Relaxed structures from a DFT study of H at the coherent interface of Rh(111) with Ru(0001)

They can include metastable forms and reference structures, such as a clean host or a free molecule. Learned potentials proposed many of the starting structures, and made any amorphous part.

A periodic cell (HRh83Ru48), relaxed in r2SCAN with the first 24 atoms held:
132
Lattice="8.0618 4.6545 0 -8.0618 4.6545 0 1.3436 -0.7757 23.9322" pbc="T T T"
Ru -1.354 2.332 19.419
Ru 1.334 2.332 19.419
Ru 4.021 2.332 19.419
Ru -5.385 4.658 19.419
Ru -2.697 4.659 19.419
Ru -0.01 4.659 19.419
Ru 2.677 4.659 19.419
Ru 5.365 4.659 19.419
Ru 8.052 4.659 19.419
Ru -1.354 6.986 19.419
Ru 1.334 6.986 19.419
Ru 4.021 6.986 19.419
Rh -0.01 1.556 21.583
Rh 2.678 1.556 21.583
Rh -6.728 3.884 21.583
Rh -4.041 3.883 21.583
Rh -1.354 3.883 21.583
Rh 1.334 3.883 21.583
Rh 4.021 3.883 21.583
Rh 6.708 3.884 21.583
Rh -2.697 6.21 21.583
Rh -0.01 6.21 21.583
Rh 2.677 6.21 21.583
Rh 5.365 6.21 21.583
Rh 1.335 0.778 2.083
Rh -2.697 3.106 2.081
Rh -0.01 3.105 2.077
Rh 2.677 3.107 2.077
Rh 5.364 3.112 2.088
Rh -4.04 5.434 2.076
Rh -1.355 5.434 2.076
Rh 1.328 5.431 2.087
Rh 4.02 5.433 2.075
Rh 6.709 5.434 2.077
Rh -0.01 7.76 2.077
Rh 2.677 7.759 2.076
Rh -4.038 2.331 4.273
Rh -1.356 2.332 4.274
Rh 1.332 2.333 4.276
Rh 4.02 2.326 4.275
Rh -5.387 4.66 4.268
Rh -2.696 4.656 4.273
Rh -0.01 4.657 4.273
Rh 2.682 4.658 4.273
Rh 5.365 4.66 4.275
Rh 8.049 4.659 4.275
Rh -1.351 6.981 4.274
Rh 1.338 6.989 4.275
Rh -2.691 1.566 6.484
Rh -0.018 1.561 6.477
Rh 2.677 1.552 6.47
Rh -6.725 3.887 6.469
Rh -4.01 3.867 6.459
Rh -1.359 3.873 6.485
Rh 1.333 3.887 6.468
Rh 4.026 3.879 6.467
Rh 6.706 3.884 6.468
Rh -2.688 6.204 6.47
Rh -0.004 6.208 6.468
Rh 2.688 6.207 6.471
H -3.721 3.696 8.26
Rh -1.373 0.815 8.652
Rh 1.333 0.779 8.655
Rh -0.052 3.105 8.652
Rh 2.67 3.114 8.656
Rh 5.359 3.109 8.653
Rh -4.008 5.428 8.669
Rh -1.362 5.403 8.651
Rh 1.328 5.437 8.654
Rh 4.043 5.455 8.652
Rh 2.697 7.735 8.669
Rh -0.021 7.763 8.655
Rh -0.008 0.005 10.879
Rh -1.36 2.333 10.861
Rh 1.332 2.325 10.879
Rh 4.022 2.333 10.883
Rh -0.021 4.65 10.873
Rh -5.377 4.651 10.883
Rh -2.694 4.656 10.875
Rh 2.672 4.66 10.88
Rh 5.364 4.669 10.874
Rh -1.359 6.987 10.879
Rh 1.331 6.981 10.883
Rh 4.026 6.982 10.875
Ru -0.02 1.566 13.035
Ru 2.678 1.558 13.046
Ru -6.726 3.887 13.046
Ru 1.333 3.887 13.046
Ru 4.024 3.889 13.047
Ru 6.708 3.887 13.045
Ru -2.696 6.202 13.037
Ru -0.011 6.211 13.048
Ru 2.688 6.22 13.037
Ru -2.695 1.56 13.051
Ru -4.037 3.886 13.053
Ru -1.353 3.886 13.051
Ru -0.009 0.006 15.156
Ru -4.04 2.333 15.164
Ru -1.354 2.333 15.164
Ru 1.333 2.331 15.156
Ru 4.022 2.333 15.157
Ru -5.383 4.659 15.16
Ru -2.697 4.659 15.165
Ru -0.01 4.659 15.16
Ru 2.677 4.66 15.157
Ru 5.365 4.661 15.16
Ru -1.355 6.988 15.157
Ru 1.334 6.986 15.156
Ru -2.696 1.558 17.302
Ru -0.008 1.559 17.301
Ru 2.678 1.56 17.301
Ru -6.728 3.887 17.301
Ru -4.041 3.887 17.302
Ru -1.352 3.888 17.302
Ru 1.335 3.887 17.301
Ru 4.022 3.886 17.301
Ru 6.709 3.886 17.301
Ru -2.696 6.214 17.302
Ru -0.009 6.214 17.301
Ru 2.678 6.214 17.301
Rh -1.354 0.782 23.817
Rh 1.334 0.781 23.818
Rh 4.021 0.781 23.817
Rh -5.384 3.108 23.817
Rh -2.698 3.108 23.818
Rh -0.011 3.108 23.818
Rh 2.676 3.109 23.818
Rh 5.365 3.108 23.817
Rh 8.051 3.108 23.818
Rh -1.354 5.436 23.818
Rh 1.333 5.436 23.816
Rh 4.02 5.435 23.818

A slab (HRh84Ru48), relaxed in r2SCAN with the first 24 atoms held:
133
Lattice="8.0618 4.6545 0 -8.0618 4.6545 0 0 0 34.64" pbc="T T F"
Ru -0.002 0.003 12.831
Ru -4.033 2.33 12.831
Ru -1.346 2.33 12.831
Ru 1.341 2.33 12.831
Ru 4.029 2.33 12.831
Ru -5.377 4.657 12.831
Ru -2.689 4.657 12.831
Ru -0.002 4.657 12.831
Ru 2.685 4.657 12.831
Ru 5.372 4.657 12.831
Ru -1.346 6.984 12.831
Ru 1.341 6.984 12.831
Rh -2.69 1.555 14.995
Rh -0.002 1.554 14.995
Rh 2.685 1.555 14.995
Rh -6.721 3.882 14.995
Rh -4.033 3.881 14.995
Rh -1.346 3.881 14.995
Rh 1.341 3.881 14.995
Rh 4.029 3.881 14.995
Rh 6.716 3.882 14.995
Rh -2.689 6.209 14.995
Rh -0.002 6.209 14.995
Rh 2.685 6.209 14.995
Ru -2.688 1.555 6.505
Ru -0.001 1.555 6.505
Ru 2.687 1.555 6.505
Ru -6.719 3.882 6.505
Ru -4.031 3.882 6.505
Ru -1.344 3.882 6.505
Ru 1.343 3.882 6.505
Ru 4.03 3.882 6.505
Ru 6.718 3.883 6.505
Ru -2.688 6.21 6.505
Ru -0.001 6.21 6.505
Ru 2.687 6.21 6.505
Ru -0.001 0.003 8.566
Ru -4.032 2.33 8.565
Ru -1.345 2.33 8.565
Ru 1.342 2.33 8.566
Ru 4.029 2.33 8.565
Ru -5.376 4.658 8.566
Ru -2.689 4.658 8.565
Ru -0.001 4.658 8.565
Ru 2.686 4.658 8.565
Ru 5.373 4.658 8.565
Ru -1.345 6.985 8.565
Ru 1.342 6.985 8.565
Ru -2.69 1.554 10.712
Ru -0.003 1.554 10.712
Ru 2.684 1.554 10.712
Ru -6.721 3.881 10.712
Ru -4.034 3.881 10.712
Ru -1.347 3.881 10.712
Ru 1.341 3.881 10.712
Ru 4.028 3.881 10.712
Ru 6.715 3.881 10.712
Ru -2.69 6.208 10.712
Ru -0.003 6.208 10.712
Ru 2.684 6.208 10.712
Rh -1.345 0.779 17.224
Rh 1.342 0.779 17.221
Rh -5.376 3.107 17.224
Rh -2.689 3.106 17.223
Rh -0.002 3.106 17.224
Rh 2.685 3.106 17.224
Rh 5.373 3.106 17.223
Rh -4.033 5.433 17.224
Rh -1.345 5.434 17.223
Rh 1.342 5.434 17.223
Rh 4.029 5.434 17.223
Rh -0.002 7.761 17.224
Rh -0.003 0.003 19.418
Rh -4.033 2.33 19.416
Rh -1.346 2.33 19.417
Rh 1.341 2.331 19.417
Rh 4.028 2.33 19.417
Rh -5.377 4.657 19.417
Rh -2.69 4.658 19.416
Rh -0.003 4.658 19.416
Rh 2.685 4.658 19.416
Rh 5.372 4.658 19.416
Rh -1.346 6.985 19.416
Rh 1.341 6.985 19.417
Rh -2.689 1.554 21.611
Rh -0.002 1.555 21.611
Rh 2.685 1.555 21.61
Rh -6.721 3.883 21.611
Rh -4.033 3.882 21.611
Rh -1.345 3.882 21.611
Rh 1.341 3.882 21.611
Rh 4.027 3.882 21.611
Rh 6.716 3.882 21.611
Rh -2.69 6.209 21.611
Rh -0.003 6.211 21.611
Rh 2.685 6.211 21.611
Rh -1.346 0.78 23.817
Rh 1.341 0.779 23.817
Rh -5.379 3.107 23.817
Rh -2.694 3.108 23.809
Rh -0.004 3.105 23.817
Rh 2.684 3.106 23.817
Rh 5.374 3.108 23.809
Rh -4.035 5.434 23.817
Rh -1.347 5.434 23.814
Rh 1.34 5.43 23.81
Rh 4.028 5.434 23.814
Rh -0.002 7.761 23.817
Rh -0.001 0.005 26
Rh -4.032 2.332 25.991
Rh -1.345 2.33 25.991
Rh 1.341 2.33 26
Rh 4.027 2.33 25.991
Rh -5.378 4.659 26
Rh -2.69 4.657 25.991
Rh -0.001 4.659 25.991
Rh 2.684 4.659 25.991
Rh 5.372 4.657 25.992
Rh -1.348 6.987 25.992
Rh 1.341 6.987 25.991
Rh -4.023 3.873 28.147
Rh -1.349 3.884 28.143
Rh 1.338 3.896 28.147
Rh 4.024 3.884 28.144
Rh 6.698 3.872 28.148
Rh -2.691 6.205 28.144
Rh -0.01 6.207 28.145
Rh 2.685 6.207 28.144
Rh 5.366 6.205 28.145
Rh -0.033 1.569 28.172
Rh 2.708 1.569 28.171
Rh 1.338 8.504 28.172
H 1.335 0.776 29.12

A slab (HRh84Ru48), relaxed in r2SCAN with the first 24 atoms held:
133
Lattice="8.0618 4.6545 0 -8.0618 4.6545 0 0 0 34.64" pbc="T T F"
Ru -0.002 0.003 12.831
Ru -4.033 2.33 12.831
Ru -1.346 2.33 12.831
Ru 1.341 2.33 12.831
Ru 4.029 2.33 12.831
Ru -5.377 4.657 12.831
Ru -2.689 4.657 12.831
Ru -0.002 4.657 12.831
Ru 2.685 4.657 12.831
Ru 5.372 4.657 12.831
Ru -1.346 6.984 12.831
Ru 1.341 6.984 12.831
Rh -2.69 1.555 14.995
Rh -0.002 1.554 14.995
Rh 2.685 1.555 14.995
Rh -6.721 3.882 14.995
Rh -4.033 3.881 14.995
Rh -1.346 3.881 14.995
Rh 1.341 3.881 14.995
Rh 4.029 3.881 14.995
Rh 6.716 3.882 14.995
Rh -2.689 6.209 14.995
Rh -0.002 6.209 14.995
Rh 2.685 6.209 14.995
Ru -2.688 1.555 6.505
Ru 0 1.555 6.505
Ru 2.687 1.555 6.505
Ru -6.718 3.882 6.505
Ru -4.031 3.882 6.505
Ru -1.344 3.882 6.505
Ru 1.343 3.882 6.505
Ru 4.03 3.882 6.505
Ru 6.718 3.882 6.505
Ru -2.688 6.21 6.505
Ru -0.001 6.21 6.505
Ru 2.687 6.21 6.505
Ru -0.001 0.003 8.566
Ru -4.032 2.33 8.565
Ru -1.345 2.33 8.565
Ru 1.342 2.33 8.565
Ru 4.03 2.33 8.565
Ru -5.376 4.658 8.566
Ru -2.689 4.658 8.565
Ru -0.001 4.658 8.565
Ru 2.686 4.657 8.565
Ru 5.373 4.658 8.566
Ru -1.345 6.985 8.566
Ru 1.342 6.985 8.566
Ru -2.69 1.554 10.712
Ru -0.003 1.554 10.712
Ru 2.684 1.554 10.712
Ru -6.721 3.881 10.712
Ru -4.034 3.881 10.712
Ru -1.346 3.881 10.711
Ru 1.341 3.881 10.712
Ru 4.028 3.881 10.712
Ru 6.715 3.881 10.712
Ru -2.69 6.208 10.712
Ru -0.003 6.208 10.712
Ru 2.684 6.208 10.712
Rh -1.346 0.778 17.223
Rh 1.341 0.778 17.223
Rh -5.377 3.105 17.224
Rh -2.689 3.106 17.224
Rh -0.002 3.106 17.224
Rh 2.685 3.106 17.224
Rh 5.372 3.106 17.224
Rh -4.033 5.433 17.224
Rh -1.346 5.433 17.224
Rh 1.341 5.433 17.224
Rh 4.029 5.433 17.224
Rh -0.002 7.76 17.223
Rh -0.004 0.002 19.418
Rh -4.035 2.329 19.417
Rh -1.347 2.329 19.418
Rh 1.34 2.329 19.418
Rh 4.027 2.329 19.417
Rh -5.378 4.656 19.418
Rh -2.691 4.656 19.417
Rh -0.004 4.656 19.417
Rh 2.683 4.656 19.417
Rh 5.371 4.656 19.418
Rh -1.347 6.984 19.418
Rh 1.34 6.984 19.418
Rh -0.004 1.552 21.612
Rh 2.681 1.552 21.612
Rh -4.035 3.879 21.612
Rh -1.347 3.881 21.612
Rh 1.339 3.881 21.612
Rh 4.026 3.879 21.612
Rh 6.715 3.881 21.612
Rh -2.693 6.207 21.612
Rh -0.005 6.209 21.612
Rh 2.684 6.207 21.612
Rh 5.371 6.207 21.612
Rh 1.339 8.535 21.612
Rh 1.338 0.777 23.82
Rh -2.694 3.104 23.814
Rh -0.006 3.103 23.817
Rh 2.683 3.104 23.814
Rh 5.369 3.104 23.817
Rh -4.036 5.431 23.814
Rh -1.35 5.429 23.814
Rh 1.338 5.429 23.814
Rh 4.024 5.431 23.814
Rh 6.712 5.431 23.82
Rh -0.006 7.758 23.82
Rh 2.68 7.758 23.817
Rh -1.348 2.327 25.993
Rh 1.337 2.326 25.994
Rh 4.025 2.328 25.992
Rh -5.382 4.655 25.994
Rh -2.693 4.655 25.994
Rh -0.005 4.656 25.992
Rh 2.682 4.655 25.994
Rh 5.371 4.655 25.994
Rh 8.056 4.655 26.003
Rh -1.348 6.984 25.994
Rh 1.337 6.984 25.993
Rh 4.026 6.982 25.992
Rh 2.691 1.558 28.143
Rh -4.039 3.88 28.146
Rh -1.355 3.877 28.145
Rh 1.337 3.877 28.146
Rh 4.021 3.88 28.146
Rh -2.695 6.203 28.146
Rh -0.009 6.19 28.142
Rh 2.677 6.203 28.145
Rh 5.353 6.212 28.142
Rh -0.01 1.58 28.183
Rh 6.683 3.863 28.182
Rh 1.36 8.516 28.183
H 8.057 4.655 29.12

A slab (HRh84Ru48), relaxed in r2SCAN with the first 24 atoms held:
133
Lattice="8.0618 4.6545 0 -8.0618 4.6545 0 0 0 34.64" pbc="T T F"
Ru -0.002 0.003 12.831
Ru -4.033 2.33 12.831
Ru -1.346 2.33 12.831
Ru 1.341 2.33 12.831
Ru 4.029 2.33 12.831
Ru -5.377 4.657 12.831
Ru -2.689 4.657 12.831
Ru -0.002 4.657 12.831
Ru 2.685 4.657 12.831
Ru 5.372 4.657 12.831
Ru -1.346 6.984 12.831
Ru 1.341 6.984 12.831
Rh -2.69 1.555 14.995
Rh -0.002 1.554 14.995
Rh 2.685 1.555 14.995
Rh -6.721 3.882 14.995
Rh -4.033 3.881 14.995
Rh -1.346 3.881 14.995
Rh 1.341 3.881 14.995
Rh 4.029 3.881 14.995
Rh 6.716 3.882 14.995
Rh -2.689 6.209 14.995
Rh -0.002 6.209 14.995
Rh 2.685 6.209 14.995
H 1.342 0.779 5.421
Ru -2.688 1.551 6.508
Ru -0.016 1.564 6.484
Ru 2.702 1.564 6.485
Ru -4.02 3.876 6.506
Ru -1.341 3.884 6.508
Ru 1.343 3.896 6.506
Ru 4.026 3.884 6.508
Ru 6.705 3.876 6.506
Ru -2.689 6.205 6.508
Ru -0.004 6.212 6.508
Ru 2.689 6.212 6.508
Ru 1.343 8.519 6.484
Ru -0.002 0.003 8.558
Ru -4.031 2.329 8.566
Ru -1.349 2.332 8.575
Ru 1.342 2.331 8.558
Ru 4.033 2.332 8.575
Ru -5.376 4.657 8.558
Ru -2.687 4.657 8.566
Ru -0.002 4.66 8.566
Ru 2.686 4.66 8.566
Ru 5.37 4.657 8.566
Ru -1.347 6.983 8.566
Ru 1.342 6.981 8.575
Ru -2.69 1.553 10.714
Ru -0.003 1.553 10.707
Ru 2.684 1.554 10.707
Ru -6.721 3.881 10.707
Ru -4.035 3.881 10.708
Ru -1.346 3.882 10.715
Ru 1.341 3.88 10.708
Ru 4.027 3.882 10.715
Ru 6.716 3.881 10.709
Ru -2.69 6.207 10.715
Ru -0.004 6.209 10.714
Ru 2.686 6.208 10.715
Rh -1.345 0.779 17.223
Rh 1.342 0.779 17.224
Rh -5.376 3.106 17.223
Rh -2.688 3.106 17.224
Rh -0.002 3.106 17.223
Rh 2.686 3.106 17.223
Rh 5.373 3.106 17.224
Rh -4.032 5.433 17.223
Rh -1.345 5.433 17.224
Rh 1.342 5.434 17.224
Rh 4.029 5.433 17.224
Rh -0.002 7.761 17.223
Rh -0.002 0.003 19.416
Rh -4.033 2.33 19.417
Rh -1.346 2.33 19.416
Rh 1.341 2.33 19.416
Rh 4.029 2.33 19.416
Rh -5.377 4.657 19.416
Rh -2.689 4.657 19.417
Rh -0.002 4.657 19.417
Rh 2.685 4.657 19.417
Rh 5.372 4.657 19.417
Rh -1.346 6.984 19.417
Rh 1.341 6.984 19.416
Rh -2.689 1.555 21.611
Rh -0.002 1.555 21.61
Rh 2.685 1.555 21.61
Rh -6.721 3.882 21.61
Rh -4.033 3.882 21.611
Rh -1.346 3.882 21.611
Rh 1.341 3.882 21.611
Rh 4.028 3.882 21.611
Rh 6.716 3.882 21.611
Rh -2.69 6.209 21.611
Rh -0.002 6.209 21.611
Rh 2.685 6.209 21.611
Rh -1.347 0.779 23.815
Rh 1.341 0.779 23.816
Rh -5.378 3.106 23.815
Rh -2.69 3.106 23.816
Rh -0.003 3.106 23.815
Rh 2.684 3.106 23.815
Rh 5.372 3.106 23.816
Rh -4.034 5.433 23.815
Rh -1.347 5.433 23.816
Rh 1.341 5.433 23.816
Rh 4.028 5.433 23.816
Rh -0.003 7.76 23.815
Rh -0.002 0.004 25.994
Rh -4.033 2.331 25.994
Rh -1.346 2.331 25.994
Rh 1.341 2.331 25.994
Rh 4.029 2.331 25.994
Rh -5.377 4.658 25.994
Rh -2.69 4.658 25.994
Rh -0.002 4.658 25.994
Rh 2.685 4.658 25.994
Rh 5.372 4.658 25.994
Rh -1.346 6.985 25.994
Rh 1.341 6.986 25.994
Rh -0.006 1.553 28.147
Rh 2.682 1.553 28.147
Rh -4.037 3.88 28.147
Rh -1.349 3.88 28.147
Rh 1.338 3.88 28.147
Rh 4.025 3.88 28.147
Rh 6.713 3.88 28.147
Rh -2.693 6.207 28.147
Rh -0.006 6.207 28.147
Rh 2.682 6.207 28.147
Rh 5.369 6.207 28.147
Rh 1.338 8.535 28.147

A slab (HRh84Ru48), relaxed in r2SCAN with the first 24 atoms held:
133
Lattice="8.0618 4.6545 0 -8.0618 4.6545 0 0 0 34.64" pbc="T T F"
Ru -0.002 0.003 12.831
Ru -4.033 2.33 12.831
Ru -1.346 2.33 12.831
Ru 1.341 2.33 12.831
Ru 4.029 2.33 12.831
Ru -5.377 4.657 12.831
Ru -2.689 4.657 12.831
Ru -0.002 4.657 12.831
Ru 2.685 4.657 12.831
Ru 5.372 4.657 12.831
Ru -1.346 6.984 12.831
Ru 1.341 6.984 12.831
Rh -2.69 1.555 14.995
Rh -0.002 1.554 14.995
Rh 2.685 1.555 14.995
Rh -6.721 3.882 14.995
Rh -4.033 3.881 14.995
Rh -1.346 3.881 14.995
Rh 1.341 3.881 14.995
Rh 4.029 3.881 14.995
Rh 6.716 3.882 14.995
Rh -2.689 6.209 14.995
Rh -0.002 6.209 14.995
Rh 2.685 6.209 14.995
Ru -2.688 1.555 6.505
Ru 0 1.555 6.505
Ru 2.687 1.555 6.505
Ru -6.718 3.882 6.505
Ru -4.031 3.882 6.505
Ru -1.344 3.882 6.505
Ru 1.343 3.882 6.505
Ru 4.03 3.882 6.505
Ru 6.718 3.882 6.505
Ru -2.688 6.21 6.505
Ru 0 6.21 6.505
Ru 2.687 6.21 6.505
Ru -0.001 0.003 8.566
Ru -4.032 2.33 8.566
Ru -1.345 2.33 8.565
Ru 1.342 2.33 8.565
Ru 4.03 2.33 8.565
Ru -5.376 4.658 8.566
Ru -2.689 4.657 8.566
Ru -0.001 4.658 8.565
Ru 2.686 4.657 8.565
Ru 5.373 4.657 8.565
Ru -1.345 6.985 8.565
Ru 1.342 6.985 8.565
Ru -2.69 1.554 10.712
Ru -0.003 1.554 10.712
Ru 2.684 1.554 10.712
Ru -6.721 3.881 10.712
Ru -4.034 3.881 10.712
Ru -1.346 3.881 10.712
Ru 1.341 3.881 10.712
Ru 4.028 3.881 10.712
Ru 6.715 3.881 10.712
Ru -2.69 6.208 10.712
Ru -0.003 6.208 10.711
Ru 2.684 6.208 10.712
Rh -1.346 0.778 17.224
Rh 1.341 0.778 17.224
Rh -5.377 3.105 17.224
Rh -2.69 3.106 17.224
Rh -0.003 3.106 17.224
Rh 2.685 3.106 17.224
Rh 5.372 3.106 17.224
Rh -4.034 5.433 17.224
Rh -1.346 5.433 17.224
Rh 1.341 5.433 17.224
Rh 4.028 5.433 17.224
Rh -0.003 7.76 17.224
Rh -0.004 0.002 19.416
Rh -4.035 2.329 19.417
Rh -1.348 2.329 19.418
Rh 1.339 2.329 19.416
Rh 4.027 2.329 19.418
Rh -5.379 4.656 19.416
Rh -2.692 4.656 19.417
Rh -0.004 4.657 19.417
Rh 2.683 4.656 19.417
Rh 5.37 4.656 19.417
Rh -1.348 6.983 19.417
Rh 1.339 6.983 19.418
Rh -0.005 1.553 21.61
Rh 2.682 1.553 21.61
Rh -4.036 3.88 21.61
Rh -1.347 3.88 21.612
Rh 1.339 3.881 21.61
Rh 4.024 3.88 21.612
Rh 6.713 3.88 21.61
Rh -2.693 6.206 21.612
Rh -0.006 6.209 21.613
Rh 2.683 6.209 21.613
Rh 5.37 6.206 21.613
Rh 1.339 8.535 21.61
Rh 1.337 0.777 23.812
Rh -2.694 3.104 23.817
Rh -0.007 3.104 23.817
Rh 2.682 3.104 23.816
Rh 5.369 3.104 23.817
Rh -4.036 5.432 23.816
Rh -1.35 5.431 23.817
Rh 1.337 5.431 23.817
Rh 4.024 5.431 23.817
Rh 6.711 5.431 23.817
Rh -0.006 7.758 23.817
Rh 2.681 7.758 23.817
Rh -1.355 2.331 25.991
Rh 1.338 2.337 25.985
Rh 4.03 2.332 25.991
Rh -5.373 4.651 25.985
Rh -2.695 4.657 25.995
Rh -0.005 4.653 25.994
Rh 2.681 4.653 25.995
Rh 5.371 4.656 25.994
Rh 8.049 4.652 25.985
Rh -1.348 6.985 25.994
Rh 1.337 6.977 25.992
Rh 4.023 6.985 25.994
H 1.332 0.773 27.564
Rh -1.356 3.89 28.148
Rh 4.024 3.89 28.148
Rh -2.685 6.202 28.148
Rh -0.019 6.197 28.148
Rh 2.687 6.197 28.148
Rh 5.353 6.201 28.148
Rh -0.088 1.596 28.201
Rh 2.755 1.595 28.2
Rh -4.032 3.872 28.154
Rh 1.334 3.888 28.154
Rh 6.699 3.872 28.154
Rh 1.334 8.441 28.201

A slab (HRh84Ru48), relaxed in r2SCAN with the first 24 atoms held:
133
Lattice="8.0618 4.6545 0 -8.0618 4.6545 0 0 0 34.64" pbc="T T F"
Ru -0.002 0.003 12.831
Ru -4.033 2.33 12.831
Ru -1.346 2.33 12.831
Ru 1.341 2.33 12.831
Ru 4.029 2.33 12.831
Ru -5.377 4.657 12.831
Ru -2.689 4.657 12.831
Ru -0.002 4.657 12.831
Ru 2.685 4.657 12.831
Ru 5.372 4.657 12.831
Ru -1.346 6.984 12.831
Ru 1.341 6.984 12.831
Rh -2.69 1.555 14.995
Rh -0.002 1.554 14.995
Rh 2.685 1.555 14.995
Rh -6.721 3.882 14.995
Rh -4.033 3.881 14.995
Rh -1.346 3.881 14.995
Rh 1.341 3.881 14.995
Rh 4.029 3.881 14.995
Rh 6.716 3.882 14.995
Rh -2.689 6.209 14.995
Rh -0.002 6.209 14.995
Rh 2.685 6.209 14.995
H -0.003 0.002 5.434
Ru -2.7 1.562 6.509
Ru -0.001 1.581 6.477
Ru 2.698 1.561 6.51
Ru -6.696 3.869 6.477
Ru -4.036 3.882 6.509
Ru -1.342 3.878 6.509
Ru 1.341 3.878 6.509
Ru 4.035 3.881 6.509
Ru 6.695 3.869 6.478
Ru -2.686 6.214 6.509
Ru -0.001 6.196 6.509
Ru 2.684 6.214 6.509
Ru -0.001 0.003 8.561
Ru -4.031 2.329 8.566
Ru -1.346 2.332 8.568
Ru 1.343 2.332 8.569
Ru 4.027 2.329 8.566
Ru -5.374 4.657 8.569
Ru -2.689 4.657 8.57
Ru -0.001 4.659 8.566
Ru 2.686 4.657 8.57
Ru 5.371 4.657 8.569
Ru -1.346 6.983 8.569
Ru 1.343 6.983 8.569
Ru -2.689 1.553 10.713
Ru -0.003 1.554 10.706
Ru 2.684 1.554 10.714
Ru -6.721 3.881 10.707
Ru -4.035 3.881 10.712
Ru -1.346 3.88 10.712
Ru 1.34 3.88 10.712
Ru 4.029 3.881 10.712
Ru 6.715 3.881 10.707
Ru -2.689 6.209 10.712
Ru -0.003 6.209 10.713
Ru 2.684 6.209 10.712
Rh -1.345 0.78 17.224
Rh 1.343 0.78 17.224
Rh -5.375 3.107 17.224
Rh -2.688 3.107 17.224
Rh -0.001 3.107 17.224
Rh 2.686 3.107 17.224
Rh 5.373 3.107 17.224
Rh -4.032 5.434 17.224
Rh -1.345 5.434 17.224
Rh 1.343 5.434 17.224
Rh 4.03 5.434 17.224
Rh -0.001 7.761 17.224
Rh -0.002 0.004 19.417
Rh -4.033 2.331 19.417
Rh -1.345 2.331 19.418
Rh 1.342 2.331 19.418
Rh 4.029 2.331 19.418
Rh -5.376 4.658 19.418
Rh -2.689 4.658 19.418
Rh -0.002 4.658 19.417
Rh 2.685 4.658 19.418
Rh 5.372 4.659 19.418
Rh -1.345 6.985 19.418
Rh 1.342 6.986 19.418
Rh -2.689 1.556 21.612
Rh -0.002 1.556 21.612
Rh 2.685 1.556 21.612
Rh -6.72 3.883 21.612
Rh -4.033 3.883 21.612
Rh -1.346 3.883 21.612
Rh 1.341 3.883 21.612
Rh 4.029 3.883 21.612
Rh 6.716 3.883 21.612
Rh -2.689 6.21 21.612
Rh -0.002 6.21 21.612
Rh 2.685 6.21 21.612
Rh -1.347 0.78 23.817
Rh 1.341 0.78 23.817
Rh -5.377 3.107 23.817
Rh -2.69 3.107 23.817
Rh -0.003 3.107 23.817
Rh 2.684 3.107 23.817
Rh 5.372 3.107 23.817
Rh -4.034 5.434 23.817
Rh -1.346 5.434 23.817
Rh 1.341 5.434 23.817
Rh 4.028 5.434 23.817
Rh -0.003 7.761 23.817
Rh -0.002 0.005 25.995
Rh -4.033 2.332 25.995
Rh -1.346 2.332 25.996
Rh 1.342 2.332 25.996
Rh 4.029 2.332 25.995
Rh -5.377 4.659 25.996
Rh -2.689 4.659 25.996
Rh -0.002 4.659 25.995
Rh 2.685 4.659 25.996
Rh 5.373 4.659 25.996
Rh -1.346 6.986 25.996
Rh 1.342 6.986 25.996
Rh -2.692 1.554 28.149
Rh -0.005 1.554 28.149
Rh 2.682 1.554 28.149
Rh -6.723 3.881 28.149
Rh -4.036 3.881 28.149
Rh -1.349 3.882 28.149
Rh 1.339 3.882 28.149
Rh 4.026 3.882 28.149
Rh 6.713 3.881 28.149
Rh -2.692 6.209 28.149
Rh -0.005 6.209 28.149
Rh 2.682 6.209 28.149
